Relaxed crystal structures

Er4CdS2 (Cmcm), relaxed in r2SCAN:
{"group": "Cmcm", "cell": {"a": 3.901, "b": 12.772, "c": 13.406}, "sites": [["Er", "4a", 0, 0, 0], ["Er", "4c", 0, 0.4288, 0.25], ["Er", "8f", 0, 0.2669, 0.618], ["Cd", "4c", 0, 0.1095, 0.25], ["S", "8f", 0, 0.365, 0.0576]]}
